Relaxed structures from a DFT study of one added water molecule (whole or as two hydroxyls) in amorphous In-Ga oxide (In:Ga = 1:1)

They can include metastable forms and reference structures, such as a clean host or a free molecule. Learned potentials proposed many of the starting structures, and made any amorphous part.

A periodic cell (Ga36In36O108), relaxed in r2SCAN:
180
Lattice="13.2129 0 0 0 13.2129 0 0 0 13.2129" pbc="T T T"
Ga 12.764 12.569 0.074
O 11.487 0.744 0.201
In 6.343 6.019 0.174
O 12.601 7.55 0.188
In 8.239 8.521 0.206
O 9.078 12.058 0.195
O 9.134 3.277 0.334
Ga 13.206 5.808 0.267
O 2.844 7.511 0.283
O 5.816 13.21 0.276
In 4.707 1.924 0.553
O 6.338 3.197 0.734
O 12.142 4.298 0.669
O 2.817 0.929 0.76
O 10.009 7.388 0.845
In 9.96 5.195 0.895
Ga 3.154 5.745 0.864
In 13.172 9.554 0.885
In 3.094 9.429 1.135
O 1.385 5.492 1.477
O 6.869 7.629 1.528
O 3.531 3.701 1.596
O 0.508 12.373 1.684
O 0.179 1.998 1.761
O 7.986 5.228 1.779
O 4.807 5.919 1.797
O 9.029 9.667 1.778
Ga 6.684 0.069 1.888
Ga 9 11.465 1.928
Ga 2.361 12.693 1.851
O 8.294 1.108 1.965
O 3.555 11.349 2.127
In 7.643 3.176 2.349
Ga 10.317 8.48 2.323
In 2.08 2.443 2.404
O 1.352 9.145 2.375
O 5.473 1.243 2.623
O 11.832 9.458 2.603
In 12.023 3.435 2.664
Ga 5.463 7.493 2.691
O 4.266 8.794 2.739
O 7.303 11.8 2.753
O 10.67 4.952 2.859
O 10.255 12.226 3.045
Ga 4.384 4.397 3.149
O 11.216 1.671 3.312
Ga 1.266 5.528 3.347
O 2.326 0.523 3.431
In 12.965 0.481 3.372
O 6.143 4.124 3.648
In 8.085 6.27 3.577
O 0.658 3.794 3.68
O 9.751 7.501 3.733
In 4.62 10.569 3.763
In 9.45 0.849 3.902
O 3.056 5.634 3.857
O 13.11 6.603 3.866
O 3.495 2.895 4.138
In 0.496 8.625 4.138
In 4.332 0.887 4.295
O 8.566 2.844 4.298
O 6.23 6.962 4.302
In 11.238 10.75 4.253
In 11.137 6.178 4.578
O 6.373 9.685 4.564
O 12.773 12.084 4.676
O 9.341 10.352 4.908
In 7.451 11.435 4.964
O 5.184 12.318 5.01
O 9.023 5.282 5.208
O 11.915 8.886 5.227
O 0.08 1.487 5.33
O 8.264 0.038 5.376
O 11.674 4.22 5.416
Ga 0.238 3.305 5.54
In 6.759 3.588 5.544
O 2.038 7.552 5.502
Ga 9.863 3.509 5.63
O 1.126 10.106 5.617
Ga 6.375 8.249 5.705
O 3.885 10.16 5.65
Ga 2.919 5.943 5.799
O 5.201 2.094 5.969
Ga 3.603 3.221 5.977
O 1.835 4.353 6.008
O 4.555 4.861 6.117
Ga 0.835 11.857 6.057
O 10.273 1.729 6.203
O 8.133 7.909 6.253
Ga 2.534 9.156 6.263
Ga 9.004 9.512 6.479
O 2.519 12.605 6.523
Ga 4.259 11.752 6.652
O 11.044 6.693 6.787
O 7.605 2.2 6.931
Ga 11.843 8.393 6.979
O 7.603 10.577 6.986
Ga 8.868 0.628 7.095
In 12.055 0.96 7.093
O 6.987 4.959 7.213
In 8.801 6.201 7.219
O 5.352 7.679 7.179
O 2.863 2.412 7.445
O 13.076 3.18 7.456
O 9.731 4.237 7.494
O 13.143 12.414 7.53
O 10.458 9.499 7.648
O 10.246 12.631 7.566
Ga 5.996 1.317 7.652
In 11.795 4.844 7.682
Ga 5.253 5.827 7.671
O 4.604 0.121 7.787
O 3.074 6.042 7.76
Ga 2.83 0.637 7.957
O 0.096 8.442 8.047
O 2.84 8.773 8.005
O 4.864 10.743 8.088
In 1.725 4.06 8.177
O 7.325 13.177 8.191
Ga 1.736 7.298 8.367
O 0.478 5.786 8.454
In 8.046 3.415 8.602
Ga 4.643 8.97 8.575
Ga 10.35 11.162 8.612
In 6.797 11.145 8.844
O 9.189 1.689 9.09
O 12.145 1.029 9.226
O 6.156 2.435 9.22
O 8.355 6.884 9.237
O 1.953 0.601 9.52
O 5.63 5.49 9.48
O 6.309 9.101 9.603
O 11.603 5.096 9.715
O 8.891 10.706 9.71
In 0.191 12.616 9.701
O 2.786 4.026 9.932
In 13.046 9.357 9.933
O 1.247 10.791 9.937
O 11.658 11.042 9.944
Ga 10.663 1.357 10.162
Ga 13.057 6.225 10.246
O 1.51 7.395 10.24
In 7.754 0.511 10.253
In 8.37 8.698 10.295
In 4.867 3.68 10.435
O 8.604 4.324 10.42
O 3.888 8.974 10.419
Ga 7.339 5.827 10.5
O 12.03 7.732 10.663
O 6.458 12.167 10.704
Ga 10.4 4.457 10.903
O 9.811 13.183 11.085
In 2.784 10.633 11.281
O 11.006 2.75 11.365
In 3.215 7.189 11.468
Ga 5.588 9.032 11.484
O 3.644 12.483 11.522
In 2.421 0.938 11.633
Ga 2.003 4.156 11.576
O 4.116 2.28 11.778
O 6.415 4.552 11.758
O 0.53 5.328 11.753
O 9.908 9.006 11.847
In 10.186 11.159 11.754
O 0.489 13.153 11.82
O 7.78 1.585 11.975
O 7.904 6.769 12.036
O 5.255 7.274 12.002
O 7.298 9.571 11.963
O 1.237 2.64 12.133
O 10.629 5.738 12.182
Ga 5.329 12.047 12.166
O 3.351 5.166 12.307
Ga 11.035 7.569 12.296
Ga 7.555 3.284 12.509
O 4.683 10.299 12.599
In 12.562 2.433 12.861
O 1.675 10.135 12.967
O 11.957 10.929 12.99
In 9.406 0.942 13.206

A periodic cell (Ga36H2In36O109), relaxed in r2SCAN:
183
Lattice="13.2129 0 0 0 13.2129 0 0 0 13.2129" pbc="T T T"
O 3.048 7.341 0.006
Ga 12.751 12.521 0.031
O 5.841 0.22 0.149
O 9.231 3.324 0.084
O 11.511 0.709 0.238
Ga 13.164 5.766 0.214
O 12.56 7.502 0.201
In 8.171 8.428 0.245
O 9.128 12.11 0.159
Ga 4.669 11.709 0.323
In 4.699 2.147 0.545
In 6.515 5.659 0.482
O 6.388 3.449 0.585
O 12.171 4.243 0.706
Ga 3.187 5.634 0.721
O 2.863 0.996 0.859
In 9.959 5.181 0.907
O 9.979 7.384 0.891
In 13.08 9.479 0.896
In 2.956 9.141 1.034
O 1.408 5.54 1.381
O 3.487 3.712 1.604
O 6.974 7.487 1.746
O 3.31 11.271 1.728
O 0.439 12.359 1.672
O 8.291 1.214 1.76
O 4.785 5.914 1.781
O 9.018 9.718 1.754
O 5.814 11.574 1.819
O 0.141 1.934 1.862
O 8.082 5.066 1.929
Ga 9.316 11.507 1.884
Ga 2.248 12.734 1.872
Ga 6.776 13.184 1.887
O 1.3 8.981 2.328
In 7.46 3.073 2.396
Ga 10.229 8.473 2.376
In 2.05 2.369 2.522
O 5.702 1.397 2.555
O 11.792 9.392 2.623
In 11.977 3.445 2.711
Ga 5.412 7.488 2.716
O 4.249 8.816 2.658
O 10.728 5.057 2.873
O 10.675 12.243 2.949
O 7.998 12.261 3.033
In 12.572 0.367 3.228
O 10.998 1.744 3.248
Ga 4.326 4.437 3.171
Ga 1.254 5.54 3.232
O 2.555 0.445 3.464
In 4.809 10.661 3.47
O 0.639 3.831 3.646
In 8.006 6.291 3.603
O 6.075 4.179 3.664
In 9.276 0.782 3.794
O 3.017 5.664 3.813
O 9.686 7.498 3.82
O 13.16 6.6 3.889
O 3.487 2.911 4.127
In 4.516 0.98 4.216
In 0.574 8.596 4.179
O 8.494 2.771 4.289
In 11.366 10.696 4.297
O 6.135 6.991 4.366
O 6.462 9.745 4.544
In 11.197 6.267 4.581
O 12.856 12.083 4.663
O 9.449 10.357 4.898
O 5.334 12.386 4.894
In 7.551 11.483 5.005
O 13.168 1.528 5.198
O 11.961 8.795 5.246
O 8.618 5.162 5.306
O 11.558 4.284 5.408
O 3.894 10.283 5.361
O 8.389 0.062 5.513
Ga 0.173 3.324 5.489
O 2.107 7.609 5.451
Ga 9.755 3.503 5.616
In 6.761 3.795 5.614
O 1.154 10.109 5.626
Ga 2.865 5.938 5.73
Ga 6.352 8.318 5.698
O 5.246 2.178 5.934
Ga 3.6 3.211 5.98
O 1.808 4.334 5.962
Ga 0.924 11.887 6.015
O 4.514 4.884 6.099
Ga 2.669 9.228 6.153
O 10.318 1.851 6.322
O 8.1 7.944 6.33
Ga 9.075 9.499 6.448
Ga 4.323 11.806 6.449
O 2.592 12.622 6.502
O 10.955 6.718 6.791
O 7.64 2.337 6.967
Ga 11.848 8.364 7.02
O 7.743 10.63 6.987
In 12.115 0.982 7.054
Ga 8.971 0.745 7.158
O 5.324 7.759 7.178
In 8.627 6.217 7.317
O 2.821 2.38 7.416
O 13.016 3.201 7.394
O 6.814 5.043 7.463
O 0.032 12.458 7.497
Ga 6.048 1.414 7.609
O 9.632 4.346 7.554
O 10.339 12.69 7.623
O 4.715 0.144 7.691
In 11.705 4.854 7.678
Ga 5.056 5.913 7.702
O 2.982 6.083 7.664
O 10.487 9.508 7.669
O 2.859 8.839 7.918
O 4.922 10.764 7.87
Ga 2.938 0.613 7.962
In 1.65 4.071 8.106
O 0.094 8.471 8.081
O 7.377 0.054 8.219
Ga 1.708 7.366 8.283
O 0.412 5.811 8.372
Ga 4.645 9.055 8.53
Ga 10.437 11.188 8.609
In 8.025 3.478 8.723
In 6.788 11.243 8.705
O 9.297 1.725 9.062
O 12.295 1.049 9.198
O 6.089 2.533 9.164
O 8.065 6.89 9.463
O 2.188 0.423 9.595
O 5.063 5.742 9.562
O 6.33 9.282 9.569
O 11.576 5.114 9.721
In 0.3 12.608 9.662
O 8.984 10.782 9.753
O 2.655 3.897 9.865
O 1.33 10.771 9.905
In 13.111 9.362 10.009
O 11.733 11.05 9.955
Ga 10.808 1.387 10.115
In 7.95 0.49 10.219
Ga 13.079 6.216 10.195
O 1.608 7.304 10.161
In 8.374 8.81 10.245
In 4.749 3.664 10.383
O 3.929 9.023 10.371
O 8.722 4.069 10.6
Ga 6.79 6.203 10.736
O 12.086 7.733 10.681
O 6.631 12.108 10.687
Ga 10.488 4.396 10.99
O 9.916 0.034 11.082
In 3.453 6.969 11.161
H 7.016 11.461 11.307
O 11.215 2.713 11.351
In 2.755 10.562 11.354
Ga 1.932 4.085 11.522
O 6.354 4.524 11.511
Ga 5.568 9.115 11.452
In 2.495 0.846 11.728
O 4.147 2.196 11.747
O 0.506 5.277 11.709
O 5.505 7.253 11.706
In 10.215 11.157 11.728
O 9.87 8.96 11.829
O 0.531 13.084 11.812
O 7.662 1.544 11.948
O 7.287 9.581 11.987
O 3.556 12.292 12.127
O 1.296 2.567 12.212
Ga 7.73 3.387 12.157
O 3.408 4.99 12.179
O 10.732 5.724 12.227
Ga 11.026 7.557 12.292
O 7.891 6.528 12.377
H 6.389 0.497 12.592
O 1.504 9.824 12.833
O 4.545 9.966 12.803
In 12.626 2.382 12.942
O 11.906 10.896 13.008
In 9.45 1.046 13.153

A periodic cell (Ga36H2In36O109), relaxed in HSE06:
183
Lattice="13.2129 0 0 0 13.2129 0 0 0 13.2129" pbc="T T T"
Ga 12.751 12.536 0.031
O 9.228 3.32 0.061
O 3.045 7.368 0.105
O 5.844 0.234 0.159
O 11.513 0.733 0.205
Ga 13.166 5.76 0.218
O 12.538 7.488 0.21
In 8.147 8.412 0.239
O 9.155 12.1 0.155
Ga 4.659 11.714 0.332
In 4.694 2.155 0.54
In 6.53 5.618 0.504
O 6.385 3.43 0.61
O 12.175 4.231 0.687
Ga 3.179 5.632 0.76
O 2.871 1.018 0.862
In 9.965 5.159 0.907
O 9.95 7.365 0.881
In 13.069 9.464 0.89
In 2.947 9.183 1.088
O 1.393 5.538 1.4
O 3.486 3.716 1.621
O 6.982 7.458 1.744
O 8.993 9.704 1.742
O 3.304 11.294 1.737
O 0.44 12.397 1.671
O 8.3 1.209 1.761
O 4.798 5.904 1.791
O 5.795 11.594 1.831
O 0.153 1.936 1.867
O 8.097 5.039 1.94
Ga 9.312 11.49 1.877
Ga 2.248 12.758 1.871
Ga 6.77 13.188 1.898
In 7.451 3.055 2.406
Ga 10.207 8.461 2.358
O 1.274 9.018 2.35
In 2.055 2.376 2.528
O 5.714 1.399 2.572
O 11.753 9.401 2.583
In 11.996 3.42 2.691
Ga 5.424 7.486 2.708
O 4.285 8.835 2.662
O 10.768 5.035 2.848
O 10.666 12.239 2.94
O 7.997 12.253 3.023
In 12.59 0.369 3.247
Ga 4.329 4.433 3.19
O 11.02 1.733 3.268
Ga 1.246 5.526 3.251
O 2.568 0.471 3.457
In 4.833 10.67 3.489
In 8.017 6.275 3.6
O 0.632 3.82 3.657
O 6.079 4.169 3.676
In 9.29 0.769 3.769
O 3.01 5.653 3.818
O 9.703 7.462 3.798
O 13.171 6.599 3.919
O 3.492 2.912 4.139
In 4.522 0.991 4.217
In 0.598 8.59 4.2
O 8.504 2.754 4.287
In 11.374 10.691 4.262
O 6.168 7.006 4.353
In 11.204 6.233 4.563
O 6.462 9.764 4.587
O 12.862 12.07 4.652
O 9.466 10.34 4.884
O 5.328 12.403 4.893
In 7.588 11.476 5.003
O 13.162 1.526 5.231
O 11.987 8.829 5.228
O 8.661 5.148 5.283
O 3.878 10.309 5.349
O 11.564 4.272 5.407
O 2.142 7.623 5.435
O 8.429 0.049 5.491
Ga 0.167 3.322 5.507
Ga 9.778 3.492 5.613
In 6.799 3.755 5.596
O 1.161 10.105 5.648
Ga 2.858 5.941 5.741
Ga 6.37 8.31 5.705
O 5.253 2.188 5.938
Ga 3.608 3.22 5.987
O 1.801 4.34 5.97
Ga 0.917 11.882 6.023
O 4.494 4.898 6.099
Ga 2.683 9.236 6.156
O 8.117 7.941 6.34
O 10.325 1.855 6.351
Ga 9.096 9.492 6.438
Ga 4.319 11.82 6.442
O 2.583 12.622 6.513
O 10.999 6.713 6.756
O 7.648 2.314 6.963
Ga 11.868 8.367 6.99
O 7.792 10.643 6.988
In 12.11 0.977 7.068
Ga 8.975 0.73 7.15
O 5.336 7.756 7.179
In 8.626 6.203 7.298
O 2.821 2.391 7.416
O 13.02 3.231 7.411
O 6.842 5.021 7.388
O 0.028 12.463 7.5
Ga 6.053 1.406 7.613
O 9.64 4.361 7.555
O 10.513 9.509 7.643
O 10.331 12.684 7.64
O 4.706 0.155 7.682
In 11.712 4.87 7.686
Ga 5.09 5.901 7.672
O 2.976 6.091 7.673
O 4.947 10.764 7.837
O 2.87 8.836 7.916
Ga 2.933 0.623 7.957
In 1.66 4.088 8.111
O 0.096 8.456 8.08
O 7.378 0.044 8.214
Ga 1.72 7.367 8.31
O 0.42 5.81 8.411
Ga 4.64 9.076 8.538
Ga 10.418 11.172 8.606
In 8.036 3.466 8.702
In 6.802 11.232 8.687
O 9.287 1.718 9.069
O 12.284 1.033 9.201
O 6.11 2.52 9.162
O 5.168 5.632 9.498
O 8.037 6.892 9.461
O 2.189 0.422 9.592
O 6.307 9.298 9.567
O 11.547 5.147 9.718
In 0.304 12.617 9.662
O 8.981 10.738 9.751
O 2.669 3.902 9.865
O 1.29 10.775 9.945
In 13.074 9.37 9.975
O 11.712 11.041 9.95
Ga 10.797 1.379 10.114
In 7.95 0.485 10.212
Ga 13.06 6.224 10.207
O 1.599 7.327 10.181
In 8.343 8.788 10.262
In 4.765 3.654 10.362
O 3.894 9.087 10.383
O 8.704 4.06 10.579
Ga 6.729 6.184 10.709
O 12.092 7.746 10.702
O 6.651 12.1 10.662
Ga 10.466 4.4 10.975
O 9.907 0.022 11.075
O 11.217 2.725 11.319
In 3.358 7.067 11.274
H 7.027 11.453 11.281
Ga 5.539 9.131 11.442
In 2.722 10.591 11.382
Ga 1.941 4.097 11.515
O 6.338 4.508 11.547
O 5.426 7.267 11.611
In 2.492 0.86 11.721
O 0.502 5.285 11.708
In 10.224 11.141 11.724
O 4.125 2.23 11.753
O 9.854 8.952 11.833
O 0.54 13.087 11.812
O 7.667 1.53 11.943
O 7.263 9.556 11.985
Ga 7.73 3.374 12.138
O 3.544 12.309 12.14
O 1.284 2.576 12.182
O 3.361 5.051 12.201
O 10.691 5.719 12.224
Ga 11.007 7.547 12.295
O 7.803 6.549 12.365
H 6.403 0.509 12.614
O 4.535 9.979 12.816
In 12.622 2.395 12.908
O 1.513 9.817 12.867
O 11.921 10.905 12.999
In 9.445 1.03 13.147

A periodic cell (Ga36In36O108), relaxed in HSE06:
180
Lattice="13.2129 0 0 0 13.2129 0 0 0 13.2129" pbc="T T T"
In 9.416 0.936 0.002
In 6.289 6.067 0.086
Ga 12.775 12.585 0.082
O 11.494 0.765 0.183
O 12.58 7.539 0.204
In 8.232 8.531 0.188
O 9.108 12.057 0.199
O 5.826 0.006 0.262
O 9.125 3.292 0.34
Ga 13.201 5.801 0.273
O 2.859 7.523 0.31
In 4.696 1.913 0.55
O 6.339 3.149 0.746
O 12.151 4.285 0.664
O 2.821 0.929 0.77
O 9.98 7.389 0.839
In 9.952 5.195 0.915
Ga 3.142 5.748 0.876
In 13.153 9.542 0.892
In 3.059 9.424 1.187
O 6.819 7.627 1.421
O 1.377 5.51 1.491
O 3.518 3.694 1.61
O 0.508 12.402 1.695
O 0.188 1.997 1.774
O 8.004 5.228 1.826
O 4.808 5.907 1.781
O 8.991 9.657 1.78
Ga 6.684 0.077 1.878
Ga 8.995 11.456 1.926
Ga 2.36 12.702 1.867
O 8.294 1.12 1.965
O 3.527 11.338 2.155
Ga 10.287 8.477 2.319
In 2.083 2.436 2.415
In 7.639 3.188 2.354
O 1.314 9.142 2.395
O 5.458 1.221 2.615
Ga 5.48 7.482 2.649
O 11.79 9.47 2.576
In 12.036 3.416 2.658
O 4.305 8.805 2.729
O 7.307 11.814 2.748
O 10.715 4.947 2.849
O 10.239 12.219 3.049
Ga 4.382 4.388 3.152
O 11.225 1.662 3.32
O 2.335 0.536 3.439
In 12.974 0.487 3.397
Ga 1.269 5.509 3.361
In 8.116 6.239 3.616
O 0.654 3.782 3.688
O 6.135 4.101 3.664
O 9.772 7.472 3.724
In 4.625 10.572 3.769
In 9.45 0.849 3.881
O 3.058 5.62 3.863
O 13.13 6.592 3.906
O 3.502 2.89 4.152
In 0.513 8.607 4.169
In 11.247 10.746 4.233
In 4.342 0.898 4.293
O 8.573 2.845 4.305
O 6.274 6.987 4.256
In 11.157 6.156 4.576
O 6.363 9.707 4.598
O 12.778 12.076 4.672
O 9.356 10.338 4.895
In 7.478 11.428 4.955
O 5.167 12.33 5.001
O 9.069 5.276 5.216
O 11.931 8.895 5.218
O 8.284 0.028 5.358
O 0.063 1.486 5.354
O 11.681 4.211 5.428
In 6.772 3.544 5.541
O 2.07 7.567 5.479
Ga 0.235 3.302 5.559
Ga 9.883 3.497 5.646
O 1.114 10.095 5.649
O 3.854 10.19 5.633
Ga 6.388 8.239 5.694
Ga 2.914 5.945 5.81
O 5.206 2.099 5.978
Ga 3.61 3.228 5.985
O 1.835 4.351 6.003
O 4.543 4.873 6.141
Ga 0.827 11.848 6.069
O 10.277 1.722 6.226
O 8.141 7.902 6.25
Ga 2.541 9.16 6.266
Ga 9.013 9.506 6.466
O 2.503 12.604 6.541
Ga 4.25 11.767 6.639
O 11.063 6.687 6.78
O 7.612 2.179 6.934
Ga 11.848 8.392 6.966
O 7.642 10.598 6.98
Ga 8.866 0.607 7.083
In 12.045 0.944 7.104
O 7.014 4.946 7.171
In 8.822 6.196 7.213
O 5.361 7.668 7.164
O 2.857 2.424 7.446
O 13.088 3.208 7.472
O 9.741 4.236 7.498
O 13.132 12.408 7.536
Ga 5.311 5.82 7.648
O 10.469 9.5 7.627
O 10.237 12.623 7.58
Ga 5.997 1.312 7.669
In 11.799 4.847 7.701
O 4.596 0.131 7.776
O 3.028 6.048 7.756
Ga 2.826 0.65 7.954
O 2.845 8.766 8.001
O 4.887 10.742 8.048
O 0.087 8.436 8.055
In 1.74 4.092 8.173
O 7.329 13.177 8.201
Ga 1.727 7.302 8.384
O 0.466 5.786 8.483
In 8.062 3.39 8.594
Ga 4.632 8.99 8.579
Ga 10.335 11.147 8.612
In 6.802 11.141 8.826
O 9.189 1.679 9.114
O 12.142 1.012 9.227
O 6.151 2.458 9.199
O 8.351 6.903 9.203
O 1.957 0.591 9.519
O 5.666 5.458 9.452
O 6.286 9.112 9.597
O 11.581 5.121 9.724
O 8.876 10.681 9.694
In 0.2 12.617 9.704
O 2.798 4.026 9.931
In 13.025 9.361 9.923
O 11.641 11.025 9.944
O 1.219 10.789 9.99
Ga 10.669 1.352 10.17
O 1.506 7.398 10.25
In 7.796 0.471 10.265
Ga 13.046 6.23 10.258
In 8.345 8.69 10.301
In 4.873 3.671 10.421
O 8.61 4.338 10.38
O 3.858 9.011 10.424
Ga 7.354 5.817 10.456
O 12.04 7.742 10.691
O 6.456 12.174 10.686
Ga 10.392 4.459 10.908
O 9.829 13.16 11.083
In 2.768 10.65 11.32
O 11.019 2.757 11.353
In 3.176 7.231 11.492
Ga 5.567 9.058 11.471
O 3.631 12.495 11.529
In 2.418 0.949 11.623
Ga 2.007 4.166 11.569
O 4.111 2.296 11.781
O 6.425 4.542 11.764
O 0.526 5.33 11.758
O 9.902 9.009 11.848
In 10.213 11.149 11.763
O 0.498 13.154 11.823
O 5.213 7.293 11.946
O 7.831 1.589 11.959
O 7.869 6.803 11.967
O 7.285 9.568 11.951
O 1.233 2.647 12.114
Ga 5.326 12.062 12.149
O 10.6 5.732 12.2
O 3.322 5.196 12.317
Ga 11.021 7.561 12.303
Ga 7.542 3.266 12.533
O 4.685 10.327 12.581
In 12.568 2.446 12.85
O 1.673 10.116 12.998
O 11.973 10.943 12.998

A periodic cell (Ga36In36O108), relaxed in r2SCAN:
180
Lattice="13.2129 0 0 0 13.2129 0 0 0 13.2129" pbc="T T T"
Ga 12.763 12.546 0.083
O 9.257 3.287 0.197
Ga 13.181 5.741 0.217
O 12.653 7.516 0.21
In 8.23 8.307 0.241
O 9.07 12.038 0.198
O 11.497 0.708 0.293
O 5.846 13.188 0.342
In 4.875 2.024 0.432
O 6.464 3.407 0.639
In 6.546 5.588 0.577
O 12.218 4.189 0.664
Ga 3.225 5.651 0.705
O 2.983 0.995 0.784
In 9.998 5.16 0.908
O 10.076 7.349 0.897
In 13.164 9.518 0.891
In 3.088 9.171 1.002
O 1.449 5.518 1.375
O 3.613 3.731 1.531
O 0.614 12.318 1.636
O 3.821 11.474 1.746
O 0.27 1.923 1.773
O 4.804 5.938 1.811
O 7.023 7.439 1.794
O 8.984 9.583 1.778
Ga 2.432 12.718 1.773
Ga 6.771 0.091 1.915
O 8.362 1.085 1.929
Ga 8.963 11.383 1.898
O 8.14 5.057 1.99
In 2.159 2.438 2.303
O 1.415 9.119 2.345
Ga 10.295 8.438 2.378
In 7.566 3.063 2.451
O 5.691 1.441 2.597
In 12.011 3.352 2.63
O 4.372 8.88 2.61
O 11.829 9.425 2.606
Ga 5.462 7.487 2.746
O 7.229 11.74 2.74
O 10.819 5 2.853
Ga 4.37 4.424 3.147
O 10.181 12.142 3.051
Ga 1.261 5.509 3.232
O 11.344 1.559 3.309
O 2.435 0.47 3.39
In 13.13 0.463 3.399
O 0.615 3.812 3.649
In 8.034 6.291 3.645
In 4.797 10.652 3.588
O 6.111 4.163 3.683
O 3.034 5.638 3.804
O 13.19 6.63 3.847
O 9.749 7.447 3.818
In 9.541 0.835 3.871
O 3.463 2.913 4.075
In 0.552 8.645 4.139
In 4.455 1 4.216
O 8.769 2.799 4.17
In 11.25 10.733 4.245
O 6.143 6.979 4.405
In 11.254 6.207 4.559
O 6.401 9.728 4.638
O 12.801 12.057 4.657
O 9.367 10.286 4.925
O 5.225 12.387 4.866
In 7.538 11.46 4.994
O 11.932 8.842 5.204
O 8.306 0.087 5.344
O 0.109 1.503 5.338
O 8.525 5.143 5.37
O 2.118 7.621 5.406
O 3.788 10.305 5.379
Ga 0.172 3.332 5.501
O 11.544 4.265 5.455
Ga 9.696 3.512 5.682
In 6.628 3.929 5.703
Ga 2.867 5.955 5.708
O 1.085 10.077 5.681
Ga 6.344 8.281 5.761
O 5.194 2.184 5.914
Ga 3.542 3.22 5.942
O 1.803 4.354 5.951
O 4.521 4.867 6.106
Ga 0.823 11.834 6.083
Ga 2.612 9.215 6.189
O 10.268 1.8 6.291
O 8.082 7.936 6.404
Ga 9.025 9.513 6.526
Ga 4.234 11.82 6.475
O 2.486 12.612 6.511
O 10.955 6.718 6.764
O 7.63 2.435 6.878
Ga 11.825 8.379 6.965
O 7.706 10.672 7.023
Ga 8.873 0.695 7.09
In 12.06 0.984 7.087
O 5.282 7.747 7.202
O 2.781 2.394 7.387
O 13.003 3.21 7.411
In 8.616 6.207 7.389
O 13.13 12.421 7.537
O 10.261 12.662 7.525
O 4.627 0.161 7.645
Ga 6.007 1.416 7.558
O 9.632 4.335 7.595
O 6.77 5.099 7.566
O 2.981 6.087 7.634
In 11.712 4.879 7.677
O 10.481 9.511 7.693
Ga 5 5.922 7.763
O 4.866 10.75 7.845
Ga 2.86 0.633 7.935
O 2.835 8.837 7.948
O 0.069 8.455 8.049
O 7.313 0.104 8.052
In 1.641 4.069 8.112
Ga 1.709 7.357 8.302
O 0.433 5.821 8.358
Ga 4.648 9.055 8.53
Ga 10.386 11.229 8.603
In 8.015 3.422 8.748
In 6.7 11.308 8.737
O 9.148 1.641 9.127
O 6.051 2.55 9.1
O 12.159 1.042 9.209
O 8.12 6.883 9.533
O 6.339 9.259 9.541
O 2.076 0.483 9.556
O 4.95 5.746 9.615
O 11.612 5.154 9.714
In 0.211 12.649 9.703
O 8.993 10.796 9.775
O 2.646 3.837 9.865
In 12.977 9.419 9.899
O 1.238 10.794 9.902
O 11.69 11.113 9.943
Ga 10.671 1.361 10.153
Ga 13.131 6.238 10.198
O 1.675 7.249 10.166
In 8.404 8.846 10.224
In 7.743 0.413 10.331
In 4.764 3.665 10.373
O 3.958 9.004 10.38
O 8.763 4.108 10.605
O 6.403 12.155 10.562
O 12.143 7.747 10.689
Ga 6.916 6.177 10.843
Ga 10.538 4.422 10.973
O 9.862 0.001 11.148
In 3.571 6.922 11.113
In 2.722 10.489 11.246
O 11.197 2.713 11.327
Ga 5.659 9.144 11.404
Ga 1.95 4.122 11.517
O 6.386 4.486 11.512
In 2.473 0.906 11.65
O 4.208 2.145 11.69
O 0.517 5.28 11.706
O 5.612 7.267 11.705
O 0.446 0.028 11.833
O 9.938 8.941 11.831
In 10.169 11.144 11.773
O 7.723 1.588 12.016
O 7.378 9.449 11.999
O 3.416 12.284 11.977
Ga 7.82 3.4 12.176
O 3.446 4.989 12.171
O 10.812 5.723 12.237
O 1.358 2.618 12.273
Ga 11.107 7.564 12.307
O 7.975 6.363 12.487
In 12.641 2.317 12.849
O 4.67 10.03 12.771
O 1.642 9.945 12.917
O 11.97 10.907 12.986
Ga 4.742 11.829 13.149
In 9.422 0.956 13.189
O 3.134 7.364 13.196
